Relaxed structures from a DFT study of interstitial H near the interface of amorphous Al2O3 on amorphous InGaZnO4

They can include metastable forms and reference structures, such as a clean host or a free molecule. Learned potentials proposed many of the starting structures, and made any amorphous part.

A periodic cell (Al52Ga20HIn20O158Zn20, charge +1), relaxed in r2SCAN:
271
Lattice="11 0 0 0 11 0 0 0 25.6374" pbc="T T T"
O 7.586 9.475 0.248
Ga 8.291 3.735 0.329
O 0.276 9.915 0.254
In 2.575 3.936 0.496
Zn 6.912 0.244 0.622
Zn 3.552 0.535 0.656
O 5.729 7.174 0.681
Ga 5.703 5.287 1.101
O 8.99 5.287 1.146
In 3.585 7.492 1.054
O 1.397 7.711 1.116
In 9.42 9.077 1.085
O 5.873 3.206 1.195
In 10.957 6.136 1.151
O 3.846 5.375 1.315
O 3.369 9.784 1.539
O 3.092 2.186 1.635
O 9.062 2.616 1.616
Zn 10.962 2.878 1.64
O 0.421 0.964 1.766
Zn 1.497 9.629 1.824
O 0.937 4.441 2.166
O 5.828 0.26 2.297
Ga 5.829 2.072 2.583
O 9.682 7.513 2.556
O 8.868 10.522 2.582
O 6.425 5.51 2.897
Zn 8.507 5.769 3.014
Ga 10.435 0.284 3.144
O 4.342 7.695 3.068
Ga 2.862 1.981 3.427
In 4.39 9.861 3.379
Zn 8.832 2.795 3.511
O 0.478 9.707 3.512
O 1.126 6.715 3.656
O 7.162 1.988 3.872
O 4.614 2.635 3.897
Ga 1.409 4.864 3.914
Zn 5.05 4.637 4.025
Ga 10.808 7.958 3.961
O 3.004 0.298 4.112
Zn 2.927 7.122 4.24
In 7.471 10.869 4.22
O 9.378 4.429 4.318
In 6.099 7.281 4.265
O 1.683 2.976 4.391
O 6.12 9.332 4.384
O 3.254 5.177 4.528
O 10.127 1.424 4.557
O 7.991 6.821 5.014
Zn 1.712 10.15 5.004
O 3.042 8.79 5.195
Ga 5.658 2.302 5.527
Zn 10.959 3.086 5.572
O 6.173 4.088 5.595
O 8.755 10.099 5.723
O 0.854 4.923 5.789
O 10.73 8.118 5.767
O 6.467 0.748 5.978
In 8.271 4.904 6.003
O 5.149 6.725 6.098
In 2.761 3.978 6.278
H 4.359 10.872 6.543
O 3.997 2.138 6.561
In 9.839 0.581 6.657
Zn 0.316 6.486 6.717
In 8.757 8.176 6.654
O 0.917 10.733 6.715
O 9.591 2.682 7.017
In 3.897 8.079 6.953
Zn 2.34 1.064 7.214
O 1.311 2.675 7.176
O 4.44 10.209 7.249
Zn 5.643 5.317 7.395
O 9.46 6.204 7.376
O 1.798 7.573 7.605
Ga 0.836 9.186 7.802
In 6.617 10.747 7.776
O 3.97 4.41 7.918
O 7.405 4.466 7.863
O 7.112 8.714 7.865
O 8.537 0.441 8.37
Ga 4.375 2.649 8.479
O 10.155 8.88 8.467
O 6.048 1.852 8.606
In 8.044 2.589 8.565
In 0.195 3.139 8.857
O 3.289 1.062 8.992
Zn 8.544 5.556 9.036
O 4.204 8.324 9.021
Ga 3.899 10.191 9.202
O 5.848 6.089 9.279
O 1.968 9.721 9.26
O 10.989 1.109 9.385
Zn 2.224 7.588 9.601
O 9.421 3.864 9.692
In 6.306 8.104 9.689
O 5.686 10.393 9.827
O 1.672 3.95 10.034
Zn 1.631 0.449 10.077
Ga 9.975 7.94 10.076
O 8.307 7.079 10.236
O 4.481 3.371 10.329
In 9.425 0.216 10.402
Ga 4.676 5.245 10.384
O 0.466 6.946 10.401
Zn 6.02 1.323 10.544
O 7.944 1.704 10.645
O 3.189 6.396 10.768
Ga 2.838 3.027 11.195
O 9.753 9.371 11.271
O 2.159 1.39 11.627
In 1.188 5.361 11.636
In 9.138 3.008 11.754
O 3.381 9.352 11.782
O 5.413 5.898 12.038
Zn 7.51 6.355 11.996
Ga 4.216 7.487 11.979
O 5.893 8.454 11.97
O 5.187 1.212 12.246
O 10.969 3.661 12.291
O 10.097 1.002 12.438
Zn 5 10.312 12.367
O 8.105 4.637 12.458
O 2.821 4.222 12.562
Ga 0.888 1.251 12.94
Ga 9.8 8.95 13.084
O 8.297 7.795 13.229
Ga 2.278 9.118 13.285
O 0.533 8.283 13.404
Zn 4.348 4.864 13.463
O 3.233 7.364 13.495
O 0.535 5.628 13.643
Ga 5.952 2.007 13.678
O 7.823 2.187 13.723
Ga 6.684 8.459 13.8
O 1.503 10.758 13.839
O 5.879 3.808 14.013
Al 0.043 4.001 14.097
Al 7.721 4.095 14.089
O 6.242 10.215 14.061
O 0.799 2.389 14.338
O 9.507 10.001 14.559
Al 0.621 7.003 14.651
In 9.312 1.108 14.798
O 9.398 3.807 14.858
O 7.436 5.618 15.047
O 3.094 9.258 15.071
O 5.71 7.634 15.228
O 4.115 5.711 15.33
Al 3.624 7.531 15.316
O 5.328 1.466 15.373
O 10.184 7.277 15.614
Al 1.92 10.464 15.593
O 1.96 6.787 15.729
Al 6.177 10.943 15.678
O 3.051 3.401 15.773
Al 5.806 5.739 15.851
O 0.662 4.261 15.994
Al 1.379 2.514 16.064
Al 2.439 5.055 16.058
Al 8.62 6.527 16.061
Al 9.811 9.024 16.053
O 7.825 0.325 16.218
O 2.235 1.006 16.284
O 8.158 8.296 16.324
O 0.457 9.7 16.345
Al 4.583 2.782 16.392
O 10.498 1.883 16.502
Al 9.774 3.582 16.681
O 5.722 4.136 16.775
O 5.511 9.77 16.797
Al 6.503 8.253 16.945
O 8.045 2.826 17.24
O 8.91 5.165 17.189
O 3.941 7.678 17.28
O 6.648 6.427 17.371
Al 7.257 4.343 17.632
O 2.72 10.186 17.697
Al 7.882 1.166 17.779
O 2.498 5.215 17.83
O 4.279 1.962 17.912
Al 4.171 9.324 17.851
O 1.523 2.6 18.033
Al 2.623 1.068 18.131
Al 0.978 9.608 18.06
Al 2.713 6.882 18.322
O 10.307 3.536 18.491
O 1.361 7.969 18.538
O 10.172 9.118 18.531
O 6.464 0.551 18.637
Al 10.868 1.804 18.636
Al 1.15 4.315 18.657
O 6.742 8.527 18.718
O 0.855 0.226 18.818
O 9.303 0.833 18.764
O 0.116 5.765 18.884
Al 9.45 5.072 19.214
Al 7.199 6.813 19.159
O 7.461 4.769 19.335
O 8.939 6.86 19.32
Al 10.693 7.462 19.263
Al 5.103 1.542 19.462
O 4.54 9.36 19.631
Al 9.465 10.313 19.651
Al 6.367 9.993 19.796
O 3.324 0.916 19.876
O 3.444 6.747 19.931
O 1.876 4.249 20.347
O 0.44 1.936 20.435
O 5.984 2.824 20.446
O 5.94 6.41 20.352
O 7.98 10.193 20.511
Al 0.963 0.215 20.709
Al 4.829 7.78 20.736
Al 6.147 4.644 20.797
O 2.063 9.776 20.847
O 5.553 0.377 20.872
O 9.765 4.731 20.939
Al 3.747 10.502 20.935
O 0.105 7.498 20.993
Al 2.943 5.489 21.059
O 10.437 10.378 21.076
Al 1.29 3.005 21.482
O 6.184 8.799 21.461
O 4.372 4.593 21.639
Al 6.594 1.678 21.816
Al 0.047 5.803 21.81
Al 1.659 8.188 21.772
O 3.604 8.232 22.009
Al 7.583 9.625 22.137
O 8.267 2.353 22.25
O 1.812 6.287 22.155
O 7.189 4.868 22.307
Al 8.876 4.207 22.393
O 0.99 0.493 22.523
O 2.689 2.471 22.506
O 0.412 3.973 22.638
O 3.856 10.935 22.752
Al 4.14 3.387 22.922
Al 10.601 10.255 22.867
O 6.976 0.111 23.002
O 9.052 9.086 22.991
O 5.614 2.425 23.122
O 9.783 5.953 23.092
Al 2.461 0.863 23.303
O 0.76 8.873 23.276
O 5.028 6.434 23.632
Al 4.15 7.905 23.633
Al 6.584 5.757 23.727
Al 5.34 10.821 23.727
Al 9.276 7.474 23.768
Al 8.707 1.732 23.869
O 9.997 0.534 24.191
O 9.307 3.549 24.22
O 7.584 7.164 24.209
Al 0.096 3.93 24.336
O 5.366 9.12 24.26
O 4.063 3.479 24.693
O 2.827 8.044 24.754
O 2.137 0.534 24.962
Al 5.716 2.652 25.019
Al 1.045 8.399 25.008
O 6.698 4.6 25.115
O 5.188 0.817 25.204
O 7.499 1.947 25.174
O 1.002 5.143 25.211
O 10.263 7.667 25.238
Al 6.565 8.219 25.219
O 0.572 2.573 25.358
Al 0.437 0.741 25.513

A periodic cell (Al52Ga20HIn20O158Zn20, charge -1), relaxed in r2SCAN:
271
Lattice="11 0 0 0 11 0 0 0 25.6374" pbc="T T T"
O 7.59 9.478 0.225
O 0.301 9.924 0.244
Ga 8.302 3.745 0.283
In 2.579 3.966 0.455
O 5.718 7.166 0.636
Zn 6.918 0.241 0.667
Zn 3.583 0.56 0.699
O 8.962 5.356 1.002
Ga 5.702 5.295 1.083
In 10.949 6.155 1.133
In 3.583 7.506 1.105
O 1.39 7.72 1.125
In 9.424 9.088 1.08
O 5.886 3.258 1.176
O 3.849 5.382 1.296
O 3.367 9.787 1.544
O 3.078 2.246 1.606
O 9.106 2.72 1.613
Zn 0.016 2.914 1.638
O 0.418 0.994 1.726
Zn 1.497 9.638 1.853
O 0.922 4.526 2.16
O 5.763 0.347 2.264
O 8.835 10.593 2.479
Ga 5.845 2.143 2.585
O 9.654 7.516 2.568
O 6.436 5.575 2.88
Zn 8.463 5.765 2.859
Ga 10.409 0.308 3.08
O 4.302 7.667 3.1
Ga 2.853 2.073 3.407
In 4.333 9.885 3.423
Zn 8.871 2.914 3.524
O 0.434 9.737 3.506
O 1.146 6.784 3.731
O 7.221 2.049 3.812
O 4.609 2.716 3.866
Ga 1.399 4.93 3.934
O 2.919 0.37 4.013
Zn 5.036 4.711 4.027
Ga 10.773 7.982 3.994
O 6.185 9.324 4.097
O 9.31 4.629 4.242
In 7.433 10.922 4.171
O 1.599 3.039 4.296
In 6.073 7.311 4.333
Zn 2.96 7.151 4.405
O 10.115 1.487 4.458
O 3.232 5.182 4.553
Zn 1.692 10.252 5.027
O 3.082 8.934 5.131
O 7.84 6.974 5.356
Ga 5.627 2.412 5.523
Zn 0.117 3.058 5.617
O 6.209 4.182 5.553
O 8.755 10.084 5.595
O 6.255 0.748 5.794
O 10.665 8.134 5.786
O 0.87 4.978 5.859
In 8.337 5.013 6.035
O 4.935 6.796 6.08
In 2.771 4.154 6.421
In 9.825 0.644 6.454
O 4.046 2.418 6.584
O 0.824 10.784 6.689
Zn 0.346 6.586 6.772
In 8.76 8.306 6.807
O 9.665 2.799 6.92
H 5.903 9.154 6.859
In 4.029 8.475 6.955
O 1.415 2.595 7.149
Zn 2.603 1.054 7.21
Zn 5.647 5.478 7.378
O 9.504 6.292 7.481
O 3.845 10.591 7.469
O 1.838 7.739 7.58
In 6.264 10.824 7.66
O 7.394 4.525 7.847
O 8.325 0.609 7.907
Ga 0.902 9.336 7.867
O 3.996 4.598 8.049
O 6.019 1.882 8.526
In 8.018 2.608 8.469
Ga 4.396 2.791 8.512
O 10.228 8.973 8.565
O 7.633 9.202 8.616
In 0.173 3.002 8.798
Zn 8.579 5.511 9.084
O 4.187 8.428 9.093
O 3.222 1.438 9.319
O 5.938 6.229 9.28
Ga 3.737 10.328 9.347
O 10.712 1.008 9.37
O 1.882 9.817 9.422
Zn 2.322 7.571 9.534
O 9.384 3.742 9.646
In 9.048 10.695 9.69
In 6.256 8.232 9.801
O 1.695 3.834 9.92
O 5.499 10.54 9.955
Ga 10.07 7.857 10.134
Zn 1.299 0.457 10.215
O 4.683 3.439 10.341
O 8.461 6.954 10.341
Ga 4.77 5.299 10.357
O 0.588 6.893 10.357
Zn 6.008 1.421 10.537
O 7.978 1.404 10.521
O 3.251 6.387 10.754
Ga 2.936 2.817 10.978
O 9.802 9.384 11.226
In 1.304 5.238 11.518
O 2.044 1.34 11.686
In 9.139 2.717 11.664
O 3.365 9.352 11.841
Zn 7.602 6.217 11.998
Ga 4.206 7.499 11.995
O 5.871 8.504 11.965
O 10.894 3.673 12.111
O 5.463 5.937 12.052
O 5.139 1.284 12.26
Zn 5.01 10.37 12.271
O 2.909 4.077 12.365
O 8.092 4.425 12.377
O 10.117 1.119 12.846
Ga 9.79 8.936 13.016
Ga 0.944 1.281 13.124
O 8.292 7.748 13.193
Ga 2.271 9.126 13.325
Zn 4.319 4.814 13.375
O 0.538 8.252 13.38
O 3.223 7.332 13.507
O 0.693 5.523 13.618
Ga 5.889 2.028 13.717
O 7.748 2.151 13.824
Al 10.976 3.958 13.847
Ga 6.686 8.446 13.753
O 5.852 3.835 14.048
O 6.251 10.201 14.043
O 1.5 10.744 13.96
Al 7.745 4.016 14.053
O 1.008 2.627 14.345
O 9.48 9.902 14.534
Al 0.676 6.931 14.582
In 9.281 1.027 14.809
O 9.475 3.849 14.819
O 7.47 5.555 15.01
O 3.101 9.214 15.106
O 5.743 7.597 15.199
O 4.122 5.68 15.319
Al 3.638 7.489 15.314
O 5.301 1.429 15.406
O 10.212 7.181 15.525
O 1.964 6.754 15.737
Al 1.942 10.412 15.692
Al 6.18 10.911 15.658
Al 5.826 5.654 15.789
O 3.063 3.393 15.855
Al 8.659 6.448 16.014
Al 9.84 8.921 15.963
Al 1.386 2.526 16.11
Al 2.476 5.049 16.111
O 7.825 0.256 16.234
O 2.222 0.993 16.317
O 8.214 8.204 16.345
O 10.524 1.864 16.422
Al 4.583 2.744 16.434
O 0.695 4.256 16.403
O 0.437 9.635 16.388
Al 9.844 3.567 16.664
O 5.736 4.083 16.779
O 5.532 9.729 16.781
Al 6.526 8.197 16.91
O 8.064 2.774 17.201
O 8.918 5.12 17.18
O 6.641 6.374 17.345
O 3.962 7.657 17.281
Al 7.282 4.29 17.608
O 2.711 10.141 17.684
Al 7.899 1.127 17.773
Al 4.189 9.302 17.836
O 4.277 1.913 17.946
O 2.599 5.218 17.879
O 1.524 2.53 18.113
Al 0.954 9.556 18.107
Al 2.614 1.031 18.163
Al 2.755 6.88 18.346
O 10.265 3.47 18.525
Al 1.123 4.316 18.483
O 6.479 0.515 18.643
O 1.377 7.924 18.569
O 10.198 9.071 18.632
Al 10.882 1.784 18.713
O 6.759 8.49 18.694
O 9.321 0.798 18.765
O 0.859 0.182 18.86
O 0.091 5.735 18.851
Al 7.201 6.772 19.123
Al 9.451 5.019 19.221
O 7.462 4.708 19.319
O 8.93 6.805 19.346
Al 10.686 7.412 19.287
Al 5.107 1.483 19.479
O 4.558 9.328 19.623
Al 9.482 10.293 19.681
Al 6.385 9.95 19.782
O 3.33 0.847 19.904
O 3.466 6.758 19.963
O 1.846 4.26 20.293
O 5.951 6.373 20.327
O 5.986 2.779 20.444
O 0.434 1.892 20.495
O 7.987 10.17 20.518
Al 0.976 0.179 20.747
Al 6.152 4.606 20.762
Al 4.856 7.747 20.751
O 2.051 9.726 20.848
O 5.571 0.328 20.883
O 9.773 4.694 20.953
Al 2.941 5.456 21.021
O 0.11 7.443 21.012
Al 3.749 10.422 20.964
O 10.432 10.377 21.119
Al 1.316 3.021 21.441
O 6.215 8.755 21.456
O 4.375 4.557 21.596
Al 6.598 1.641 21.807
Al 0.075 5.758 21.822
Al 1.666 8.15 21.777
O 3.633 8.284 22.01
Al 7.594 9.603 22.142
O 8.264 2.322 22.235
O 1.856 6.275 22.154
O 7.187 4.848 22.279
Al 8.858 4.171 22.378
O 2.701 2.452 22.474
O 1.023 0.429 22.561
O 0.479 3.989 22.628
O 3.873 10.929 22.764
Al 4.152 3.367 22.891
Al 10.614 10.229 22.896
O 6.994 0.094 23.011
O 9.061 9.068 23.001
O 5.623 2.403 23.109
O 9.809 5.93 23.109
Al 2.485 0.864 23.315
O 0.766 8.832 23.282
O 5.031 6.439 23.552
Al 4.156 7.91 23.636
Al 6.581 5.757 23.687
Al 5.354 10.827 23.742
Al 9.29 7.454 23.77
Al 8.708 1.707 23.859
O 10.005 0.526 24.191
O 9.32 3.529 24.17
O 7.585 7.157 24.183
Al 0.1 3.949 24.311
O 5.377 9.121 24.255
O 4.071 3.491 24.657
O 2.843 8.034 24.77
O 2.172 0.563 24.98
Al 5.729 2.67 25.005
Al 1.064 8.402 25.021
O 6.692 4.589 25.055
O 5.202 0.835 25.203
O 7.517 1.957 25.175
O 1.001 5.165 25.186
O 10.264 7.682 25.242
Al 6.578 8.217 25.205
O 0.583 2.593 25.329
Al 0.462 0.757 25.505

A periodic cell (Al52Ga20HIn20O158Zn20, charge -1), relaxed in r2SCAN:
271
Lattice="11 0 0 0 11 0 0 0 25.6374" pbc="T T T"
O 7.604 9.476 0.204
O 0.297 9.911 0.243
Ga 8.282 3.731 0.338
In 2.57 3.945 0.493
Zn 6.949 0.25 0.633
Zn 3.571 0.521 0.68
O 5.718 7.178 0.656
Ga 5.692 5.284 1.082
O 8.973 5.313 1.078
In 3.586 7.517 1.103
O 1.394 7.714 1.13
In 9.434 9.078 1.063
O 5.896 3.204 1.174
In 10.958 6.13 1.171
O 3.841 5.385 1.281
O 3.055 2.189 1.592
O 9.072 2.647 1.631
O 3.379 9.796 1.597
O 0.392 0.962 1.745
Zn 10.979 2.887 1.659
Zn 1.502 9.644 1.855
O 0.935 4.466 2.182
O 5.847 0.278 2.266
O 9.666 7.509 2.518
O 8.836 10.554 2.493
Ga 5.817 2.091 2.59
O 6.403 5.523 2.853
Zn 8.458 5.777 2.955
Ga 10.401 0.281 3.125
O 4.278 7.688 3.105
Ga 2.865 2.03 3.402
O 0.418 9.694 3.491
In 4.301 9.909 3.529
Zn 8.883 2.819 3.56
O 1.089 6.701 3.714
O 4.583 2.713 3.819
O 7.193 1.993 3.851
Zn 5.02 4.631 4.024
Ga 1.353 4.856 3.992
Ga 10.755 7.946 3.957
O 2.826 0.338 4.056
In 7.377 10.866 4.088
O 9.361 4.524 4.239
O 1.637 2.987 4.334
Zn 2.893 7.124 4.333
In 6.041 7.253 4.261
O 6.094 9.298 4.35
O 10.117 1.426 4.528
O 3.225 5.181 4.58
H 5.46 0.616 4.997
O 7.94 6.861 4.993
Zn 1.592 10.199 5.055
O 2.999 8.871 5.158
Ga 5.846 2.218 5.519
O 6.204 4.129 5.51
O 8.646 10.07 5.572
Zn 0.21 2.851 5.689
O 10.651 8.105 5.745
O 0.884 4.874 5.912
In 8.259 4.948 5.94
O 5.066 6.793 6.111
In 2.855 4.038 6.387
O 7.271 1.44 6.512
In 9.634 0.552 6.593
O 4.231 2.329 6.622
In 8.689 8.202 6.628
Zn 0.3 6.513 6.727
O 0.792 10.75 6.722
In 3.956 8.309 6.943
Zn 2.828 0.92 7.086
O 9.845 2.62 7.099
O 1.593 2.505 7.191
Zn 5.665 5.356 7.346
O 9.412 6.239 7.348
O 4.296 10.42 7.314
O 1.788 7.658 7.568
In 6.502 10.883 7.749
O 7.41 4.443 7.796
O 7 8.818 7.761
Ga 0.811 9.262 7.835
O 4.011 4.518 8.082
In 8.03 2.517 8.411
O 8.564 0.325 8.462
O 10.131 8.853 8.465
Ga 4.405 2.701 8.582
O 6.032 1.863 8.797
In 0.258 3.038 8.778
Zn 8.532 5.52 8.998
O 3.337 1.133 9.116
O 4.202 8.326 9.051
O 5.916 6.128 9.249
Ga 3.922 10.222 9.208
O 1.965 9.746 9.29
Zn 2.228 7.613 9.549
O 9.422 3.828 9.601
In 6.317 8.157 9.634
O 10.992 1.171 9.651
O 5.709 10.364 9.909
O 1.662 3.928 10.017
Zn 1.684 0.488 10.088
Ga 9.969 7.924 10.063
Ga 4.637 5.287 10.247
O 8.299 7.078 10.205
In 9.392 0.175 10.429
O 4.484 3.425 10.415
O 0.467 6.945 10.392
Zn 6.057 1.33 10.646
O 7.97 1.681 10.703
O 3.166 6.408 10.74
Ga 2.828 3.03 11.211
O 9.765 9.341 11.295
In 9.179 3.054 11.63
In 1.188 5.36 11.601
O 2.196 1.391 11.695
O 3.388 9.337 11.801
Zn 7.46 6.324 11.929
Ga 4.214 7.484 11.95
O 5.398 5.9 11.97
O 5.901 8.439 11.994
O 5.168 1.201 12.306
O 10.977 3.657 12.277
Zn 5.038 10.293 12.315
O 8.112 4.625 12.442
O 10.08 1.004 12.599
O 2.78 4.235 12.581
Ga 0.898 1.245 12.964
Ga 9.801 8.893 13.088
O 8.301 7.735 13.234
Ga 2.293 9.108 13.292
Zn 4.355 4.876 13.384
O 0.553 8.266 13.42
O 3.257 7.347 13.496
O 0.543 5.616 13.64
Ga 5.927 2.022 13.716
O 7.778 2.191 13.801
Ga 6.69 8.429 13.783
O 1.506 10.739 13.864
O 5.862 3.835 14.023
Al 0.06 3.986 14.07
Al 7.742 4.064 14.069
O 6.274 10.186 14.07
O 0.878 2.422 14.338
Al 0.646 6.979 14.65
O 9.499 9.94 14.564
In 9.315 1.068 14.733
O 9.428 3.81 14.848
O 7.455 5.573 15.06
O 3.096 9.23 15.095
O 5.726 7.597 15.23
O 4.117 5.685 15.333
Al 3.64 7.503 15.309
O 5.33 1.44 15.407
O 10.207 7.247 15.617
Al 1.917 10.44 15.599
O 1.974 6.766 15.741
Al 6.202 10.918 15.673
O 3.062 3.374 15.809
Al 5.812 5.683 15.825
O 0.675 4.249 16.038
Al 8.647 6.49 16.042
Al 9.817 8.989 16.044
Al 1.391 2.497 16.068
Al 2.457 5.034 16.063
O 7.849 0.296 16.219
O 2.233 0.977 16.304
O 8.177 8.245 16.346
Al 4.588 2.752 16.415
O 0.457 9.675 16.365
O 10.512 1.863 16.486
Al 9.797 3.563 16.662
O 5.727 4.099 16.787
O 5.53 9.743 16.795
Al 6.505 8.208 16.931
O 8.061 2.812 17.239
O 8.928 5.148 17.196
O 3.958 7.659 17.287
O 6.64 6.382 17.376
Al 7.27 4.332 17.621
O 2.73 10.162 17.724
Al 7.899 1.149 17.765
O 2.517 5.198 17.841
Al 4.187 9.305 17.845
O 4.28 1.933 17.933
O 1.533 2.576 18.049
Al 2.626 1.043 18.143
Al 0.986 9.585 18.075
Al 2.727 6.867 18.32
O 10.317 3.515 18.49
O 1.369 7.943 18.545
O 6.481 0.533 18.635
Al 10.877 1.788 18.63
Al 1.154 4.299 18.639
O 10.187 9.098 18.565
O 6.747 8.498 18.71
O 0.86 0.207 18.827
O 9.312 0.819 18.766
O 0.121 5.746 18.887
Al 7.204 6.786 19.149
Al 9.458 5.047 19.209
O 7.47 4.74 19.333
O 8.943 6.835 19.332
Al 10.697 7.44 19.271
Al 5.114 1.512 19.468
O 4.552 9.339 19.632
Al 9.478 10.305 19.66
Al 6.38 9.967 19.786
O 3.324 0.891 19.895
O 3.452 6.737 19.937
O 1.877 4.239 20.341
O 5.945 6.386 20.345
O 0.444 1.922 20.441
O 5.993 2.799 20.445
O 7.989 10.172 20.51
Al 0.975 0.204 20.714
Al 4.841 7.76 20.742
Al 6.156 4.62 20.785
O 2.062 9.752 20.843
O 5.563 0.35 20.869
O 9.776 4.705 20.939
Al 3.751 10.47 20.942
O 0.112 7.476 21
Al 2.95 5.472 21.053
O 10.443 10.378 21.088
Al 1.299 2.995 21.479
O 6.202 8.771 21.455
O 4.378 4.568 21.623
Al 6.602 1.653 21.816
Al 0.059 5.78 21.813
Al 1.665 8.173 21.777
O 3.614 8.238 22.011
Al 7.591 9.607 22.137
O 8.272 2.333 22.241
O 1.829 6.276 22.155
O 7.193 4.855 22.294
Al 8.875 4.193 22.39
O 1.01 0.477 22.526
O 2.699 2.459 22.499
O 0.44 3.975 22.64
O 3.865 10.925 22.751
Al 4.149 3.374 22.916
Al 10.615 10.245 22.877
O 6.977 0.093 22.993
O 9.064 9.072 22.986
O 5.621 2.41 23.114
O 9.786 5.942 23.083
Al 2.476 0.857 23.311
O 0.775 8.861 23.277
O 5.029 6.426 23.584
Al 4.151 7.896 23.64
Al 6.584 5.751 23.711
Al 5.346 10.814 23.733
Al 9.282 7.461 23.768
Al 8.727 1.734 23.866
O 10.007 0.527 24.181
O 9.312 3.542 24.195
O 7.583 7.159 24.191
O 5.371 9.111 24.248
Al 0.096 3.932 24.336
O 4.067 3.479 24.68
O 2.838 8.042 24.77
O 2.153 0.532 24.967
Al 5.72 2.647 25.016
Al 1.056 8.393 25.021
O 6.692 4.593 25.085
O 5.192 0.815 25.196
O 7.514 1.942 25.162
O 0.996 5.148 25.207
O 10.276 7.663 25.225
Al 6.572 8.218 25.211
O 0.569 2.572 25.347
Al 0.452 0.742 25.521
